Relaxed structures: Fd-3m LaRu2(110) on Fm-3m Fe3Si(110)

1 cell of LaRu2(110) on 2 of Fe3Si(110), with [1-10] along [001]; the film is strained by +3.6% and +3.6% in the plane and −6.8% along its normal. The learned potential PET-MAD placed the film on the substrate, for up to three pairs of terminations. DFT then relaxed up to 6 Å on each side of the interface, with the rest of the substrate held and the rest of the film rigid, and the same atoms of each slab alone.

The interface (36 Fe, 10 La, 20 Ru and 12 Si atoms), relaxed in r2SCAN+rVV10:
78
Lattice="0 5.6085 0 -7.9316 0 0 0 0 38.4" pbc="T T F"
Si -5.949 0 7.506
Si -1.983 0 7.506
Fe -3.966 1.402 7.506
Fe 0 1.402 7.506
Fe -5.949 2.804 7.506
Fe -1.983 2.804 7.506
Fe -3.966 4.206 7.506
Fe 0 4.206 7.506
Fe -3.966 0 9.489
Fe 0 0 9.489
Fe -5.949 1.402 9.489
Fe -1.983 1.402 9.489
Si -3.966 2.804 9.489
Si 0 2.804 9.489
Fe -5.949 4.206 9.489
Fe -1.983 4.206 9.489
Si -5.949 0 11.472
Si -1.983 0 11.472
Fe -3.966 1.402 11.472
Fe 0 1.402 11.472
Fe -5.949 2.804 11.472
Fe -1.983 2.804 11.472
Fe -3.966 4.206 11.472
Fe 0 4.206 11.472
Fe -1.976 1.418 13.425
Fe -1.976 4.193 13.425
Fe -7.921 0.001 13.468
Fe -3.963 0.001 13.452
Fe -5.946 1.403 13.472
Si -7.92 2.806 13.497
Si -3.968 2.806 13.481
Fe -5.946 4.208 13.472
Si -1.949 0.002 15.3
Fe -5.925 2.806 15.444
Fe -1.96 2.807 15.402
Si -5.938 0.003 15.479
Fe -7.903 1.395 15.497
Fe -3.949 1.384 15.461
Fe -7.902 4.219 15.498
Fe -3.949 4.229 15.462
Fe -4.051 0.003 17.443
Fe -1.943 1.287 17.356
Si -3.881 2.806 17.357
Fe -1.944 4.329 17.356
Fe -7.846 0.004 17.502
Fe -5.932 1.513 17.526
Si -0.029 2.808 17.511
Fe -5.932 4.102 17.524
Ru -2.213 2.809 19.193
Ru -5.89 0.006 19.569
Ru -7.807 1.54 19.625
Ru -7.809 4.086 19.621
La -2.479 0.007 20.224
La -4.805 2.816 20.274
Ru -1.337 2.817 21.546
Ru -5.085 0.026 21.779
La -0.298 0.032 22.716
Ru -3.329 1.563 22.857
Ru -3.331 4.106 22.865
La -6.426 2.839 22.976
Ru -5.291 0.046 24.177
Ru -1.323 2.857 24.179
La -2.342 0.051 25.434
Ru -7.271 1.45 25.434
La -4.276 2.854 25.437
Ru -7.276 4.253 25.434
Ru -5.234 0.052 26.7
Ru -1.375 2.866 26.711
La -0.377 0.064 27.823
La -6.29 2.879 27.829
Ru -3.383 1.54 28.271
Ru -3.374 4.18 28.258
Ru -5.386 0.087 29.153
Ru -1.227 2.843 29.184
Ru -7.334 1.367 30.295
Ru -7.358 4.322 30.308
La -2.309 0.043 30.487
La -5.191 2.908 30.929

The strained slab of Fd-3m LaRu2(110) alone (10 La and 20 Ru atoms), relaxed in r2SCAN+rVV10:
30
Lattice="0 5.6085 0 -7.9316 0 0 0 0 25.6" pbc="T T F"
Ru -4.478 0.096 7.034
Ru -0.497 2.907 7.076
La -2.175 0.099 7.414
La -4.337 2.899 7.63
Ru -6.979 4.517 8.047
Ru -6.987 1.296 8.051
Ru -1.364 2.9 9.272
Ru -4.934 0.093 9.533
Ru -3.103 1.554 10.39
Ru -3.103 4.255 10.393
La -0.268 0.1 10.568
La -6.145 2.901 10.633
Ru -5.158 0.102 11.898
Ru -1.19 2.913 11.9
La -2.209 0.107 13.155
Ru -7.138 1.506 13.155
La -4.143 2.91 13.158
Ru -7.143 4.309 13.154
Ru -5.101 0.108 14.421
Ru -1.242 2.922 14.432
La -0.244 0.12 15.543
La -6.157 2.935 15.55
Ru -3.25 1.596 15.992
Ru -3.241 4.236 15.978
Ru -5.253 0.143 16.873
Ru -1.094 2.899 16.905
Ru -7.201 1.423 18.016
Ru -7.225 4.378 18.028
La -2.176 0.099 18.208
La -5.058 2.963 18.65

The interface (36 Fe, 10 La, 20 Ru and 12 Si atoms), relaxed in r2SCAN+rVV10:
78
Lattice="0 5.6085 0 -7.9316 0 0 0 0 38.4" pbc="T T F"
Si -5.949 0 7.296
Si -1.983 0 7.296
Fe -3.966 1.402 7.296
Fe 0 1.402 7.296
Fe -5.949 2.804 7.296
Fe -1.983 2.804 7.296
Fe -3.966 4.206 7.296
Fe 0 4.206 7.296
Fe -3.966 0 9.279
Fe 0 0 9.279
Fe -5.949 1.402 9.279
Fe -1.983 1.402 9.279
Si -3.966 2.804 9.279
Si 0 2.804 9.279
Fe -5.949 4.206 9.279
Fe -1.983 4.206 9.279
Si -5.949 0 11.262
Si -1.983 0 11.262
Fe -3.966 1.402 11.262
Fe 0 1.402 11.262
Fe -5.949 2.804 11.262
Fe -1.983 2.804 11.262
Fe -3.966 4.206 11.262
Fe 0 4.206 11.262
Fe -3.952 0.002 13.241
Fe -5.945 1.384 13.234
Fe -1.974 1.4 13.249
Fe -7.93 5.608 13.237
Si -7.927 2.787 13.254
Si -3.956 2.778 13.259
Fe -5.935 4.203 13.251
Fe -1.979 4.194 13.266
Si -5.936 0.019 15.233
Si -1.954 0.02 15.248
Fe -5.934 2.762 15.177
Fe -7.903 4.21 15.187
Fe -3.948 4.212 15.209
Fe -7.909 1.385 15.253
Fe -3.957 1.382 15.255
Fe -1.962 2.779 15.251
Fe -5.872 4.122 17.11
Si -3.884 2.84 17.188
Si -7.925 2.871 17.168
Fe -1.944 4.225 17.226
Fe -7.859 5.542 17.183
Fe -3.947 5.587 17.195
Fe -1.949 1.4 17.345
Fe -5.963 1.478 17.35
Ru -7.863 1.477 19.254
Ru -1.892 3.016 19.345
Ru -1.818 5.471 19.354
La -6.408 4.23 19.787
La -4.307 1.358 19.92
Ru -3.224 4.139 21.183
Ru -6.946 1.402 21.438
La -2.158 1.36 22.408
Ru -5.175 2.9 22.453
La -0.32 4.172 22.502
Ru -5.192 5.458 22.462
Ru -7.158 1.366 23.838
Ru -3.125 4.168 23.764
La -4.166 1.36 25.065
Ru -1.162 2.76 25.065
La -6.099 4.164 25.069
Ru -1.167 5.563 25.065
Ru -7.078 1.349 26.282
Ru -3.146 4.161 26.346
La -2.14 1.352 27.53
La -0.155 4.154 27.517
Ru -5.197 5.548 27.85
Ru -5.198 2.77 27.85
Ru -3.257 4.149 28.793
Ru -7.045 1.35 28.897
Ru -1.314 2.952 30.115
Ru -1.31 5.358 30.117
La -3.878 1.347 30.334
La -6.377 4.158 30.418
Ru -7.781 1.348 31.172

The strained slab of Fd-3m LaRu2(110) alone (10 La and 20 Ru atoms), relaxed in r2SCAN+rVV10:
30
Lattice="0 5.6085 0 -7.9316 0 0 0 0 25.6" pbc="T T F"
Ru -7.78 1.372 6.712
La -3.865 1.362 7.498
La -6.322 4.171 7.484
Ru -1.254 2.97 7.812
Ru -1.249 5.379 7.809
Ru -6.953 1.366 8.929
Ru -3.275 4.165 9.033
Ru -5.128 2.739 9.982
Ru -5.128 5.603 9.976
La -2.084 1.363 10.359
La -0.114 4.169 10.375
Ru -7.017 1.365 11.539
Ru -3.146 4.168 11.499
La -4.125 1.367 12.803
Ru -1.121 2.767 12.804
La -6.058 4.17 12.807
Ru -1.127 5.569 12.803
Ru -7.037 1.356 14.02
Ru -3.106 4.167 14.084
La -2.099 1.358 15.268
La -0.114 4.161 15.255
Ru -5.157 2.776 15.589
Ru -5.157 5.555 15.588
Ru -3.216 4.155 16.531
Ru -7.004 1.356 16.635
Ru -1.274 2.958 17.853
Ru -1.27 5.364 17.855
La -3.837 1.353 18.072
La -6.337 4.164 18.157
Ru -7.74 1.354 18.91

The interface (36 Fe, 10 La, 20 Ru and 12 Si atoms), relaxed in r2SCAN+rVV10:
78
Lattice="0 5.6085 0 -7.9316 0 0 0 0 38.4" pbc="T T F"
Si -5.949 0 7.523
Si -1.983 0 7.523
Fe -3.966 1.402 7.523
Fe 0 1.402 7.523
Fe -5.949 2.804 7.523
Fe -1.983 2.804 7.523
Fe -3.966 4.206 7.523
Fe 0 4.206 7.523
Fe -3.966 0 9.506
Fe 0 0 9.506
Fe -5.949 1.402 9.506
Fe -1.983 1.402 9.506
Si -3.966 2.804 9.506
Si 0 2.804 9.506
Fe -5.949 4.206 9.506
Fe -1.983 4.206 9.506
Si -5.949 0 11.489
Si -1.983 0 11.489
Fe -3.966 1.402 11.489
Fe 0 1.402 11.489
Fe -5.949 2.804 11.489
Fe -1.983 2.804 11.489
Fe -3.966 4.206 11.489
Fe 0 4.206 11.489
Fe -5.947 1.384 13.44
Fe -0.011 5.605 13.439
Fe -3.959 0 13.489
Fe -1.993 1.414 13.525
Si -7.923 2.794 13.457
Si -3.981 2.798 13.507
Fe -5.949 4.208 13.465
Fe -1.988 4.19 13.528
Si -5.942 0.046 15.42
Fe -0.028 1.376 15.403
Fe -5.952 2.756 15.381
Fe -7.922 4.217 15.397
Fe -3.946 1.402 15.523
Fe -3.978 4.217 15.487
Fe -1.994 2.819 15.565
Si -1.992 5.593 15.579
Si -7.894 2.784 17.266
Fe -5.96 4.141 17.287
Fe -7.891 5.6 17.335
Fe -5.896 1.434 17.538
Si -3.961 2.853 17.485
Fe -3.962 5.567 17.486
Fe -1.976 1.42 17.662
Fe -1.895 4.19 17.76
Ru -2.788 0.045 19.718
Ru -2.876 2.716 19.665
La -5.767 4.233 19.926
La -7.861 1.411 20.042
Ru -4.657 1.342 21.011
Ru -1.14 4.145 21.004
Ru -6.794 2.73 22.377
La -3.804 4.114 22.443
Ru -6.795 5.523 22.385
La -1.904 1.306 22.488
Ru -0.795 4.104 23.55
Ru -4.852 1.301 23.577
La -7.739 1.298 24.908
Ru -2.807 2.697 24.904
La -5.806 4.102 24.904
Ru -2.802 5.502 24.904
Ru -4.788 1.293 26.171
Ru -0.82 4.104 26.172
La -1.816 1.297 27.529
La -3.785 4.099 27.528
Ru -6.762 2.692 27.629
Ru -6.765 5.505 27.631
Ru -4.983 1.29 28.748
Ru -0.605 4.097 28.735
Ru -2.794 2.688 30.094
Ru -2.799 5.497 30.091
La -0.018 1.294 30.43
La -5.575 4.094 30.429
Ru -1.028 4.09 31.048
Ru -4.567 1.295 31.058

The strained slab of Fd-3m LaRu2(110) alone (10 La and 20 Ru atoms), relaxed in r2SCAN+rVV10:
30
Lattice="0 5.6085 0 -7.9316 0 0 0 0 25.6" pbc="T T F"
La -0.393 1.329 6.843
La -5.285 3.894 7.337
Ru -2.433 2.753 7.647
Ru -2.358 5.418 7.611
Ru -4.232 1.104 8.736
Ru -0.316 4.16 8.759
Ru -6.373 0.048 9.474
Ru -6.393 2.601 9.548
La -1.328 1.315 10.078
La -3.364 4.044 10.07
Ru -4.332 1.296 11.168
Ru -0.326 4.136 11.17
La -7.262 1.327 12.471
Ru -2.33 2.726 12.467
La -5.329 4.132 12.468
Ru -2.325 5.532 12.468
Ru -4.311 1.323 13.734
Ru -0.343 4.134 13.736
La -1.339 1.327 15.092
La -3.308 4.128 15.091
Ru -6.285 2.721 15.192
Ru -6.288 5.534 15.194
Ru -4.506 1.319 16.311
Ru -0.128 4.126 16.298
Ru -2.318 2.717 17.657
Ru -2.322 5.527 17.654
La -7.473 1.323 17.994
La -5.098 4.123 17.992
Ru -4.09 1.324 18.622
Ru -0.551 4.12 18.611
